Relaxed point defects in Fe2VAl (Fm-3m)

Each is one defect in a periodic cell, named by the atoms that it adds and removes. Nearby atoms may have rearranged, and its site needn't be the most stable one. Unless it was free, the lattice is the bulk crystal's, which may come from another functional.

One Fe vacancy (Al20Fe39V20), relaxed in r2SCAN:
79
Lattice="2.8285 -5.657 -8.4855 -8.4855 -5.657 -2.8285 -11.314 -11.314 -22.628" pbc="T T T"
Al -14.192 -19.851 -31.162
Fe -12.74 -18.397 -29.708
Al -14.146 -16.973 -28.284
V -11.313 -16.97 -28.29
Fe -15.566 -18.373 -26.858
Fe -12.728 -18.385 -26.871
Fe -12.728 -15.556 -26.871
Fe -9.895 -15.559 -26.878
V -14.143 -16.97 -25.451
Al -11.311 -16.973 -25.458
V -11.308 -14.143 -25.455
Al -8.485 -14.14 -25.452
V -5.662 -14.143 -25.457
Al -17.02 -16.919 -25.407
Fe -15.526 -15.556 -24.041
Fe -12.712 -15.556 -24.044
Fe -9.896 -15.557 -24.043
Fe -9.895 -12.723 -24.038
V -14.144 -14.142 -22.629
Al -11.314 -14.142 -22.629
V -8.486 -14.137 -22.624
Fe -12.729 -15.556 -21.217
Fe -9.9 -15.557 -21.214
Fe -12.724 -12.721 -21.211
Fe -9.9 -12.748 -21.214
Fe -7.076 -12.721 -21.216
Al -14.144 -14.14 -19.803
V -11.314 -14.137 -19.803
Al -8.486 -14.142 -19.798
Al -11.265 -11.262 -19.849
V -8.511 -11.285 -19.824
Al -5.652 -11.317 -19.8
Fe -12.719 -12.716 -18.397
Fe -9.905 -12.723 -18.389
Fe -7.085 -12.716 -18.396
Fe -9.901 -9.901 -18.355
Fe -7.078 -9.897 -18.39
V -11.313 -11.314 -16.972
Al -8.488 -11.317 -16.965
V -5.656 -11.313 -16.977
Fe -7.071 -12.728 -15.557
Fe -7.071 -9.901 -15.557
Fe -4.244 -9.901 -15.572
Fe -9.91 -12.74 -15.543
Fe -9.898 -9.901 -15.541
Al -11.313 -11.315 -14.142
V -8.487 -11.313 -14.137
Al -5.654 -11.317 -14.149
Al -8.484 -8.483 -14.139
V -5.652 -8.486 -14.142
Al -2.829 -8.483 -14.147
V -0.006 -8.486 -14.144
Fe -4.242 -9.901 -12.759
Fe -9.899 -9.899 -12.725
Fe -7.064 -9.897 -12.723
Fe -7.059 -7.083 -12.719
Fe -4.245 -7.078 -12.724
V -5.631 -11.285 -11.289
V -8.484 -8.485 -11.313
Al -5.607 -8.537 -11.265
V -2.853 -8.515 -11.288
V -5.653 -5.663 -11.314
Fe -7.102 -9.899 -9.901
Fe -7.067 -7.076 -9.905
Fe -4.243 -7.051 -9.9
Fe -1.418 -7.076 -9.895
Al -8.492 -8.482 -8.488
V -5.632 -8.515 -8.511
Al -5.658 -5.658 -8.486
V -2.832 -5.663 -8.486
Al -0.005 -5.66 -8.485
Fe -7.061 -7.083 -7.085
Fe -4.24 -7.078 -7.076
Fe -4.246 -4.243 -7.071
Fe -1.43 -4.242 -7.07
V -5.658 -5.657 -5.656
Fe -4.248 -4.245 -4.236
Al -2.822 -2.825 -2.826
Fe -1.4 -1.402 -1.404
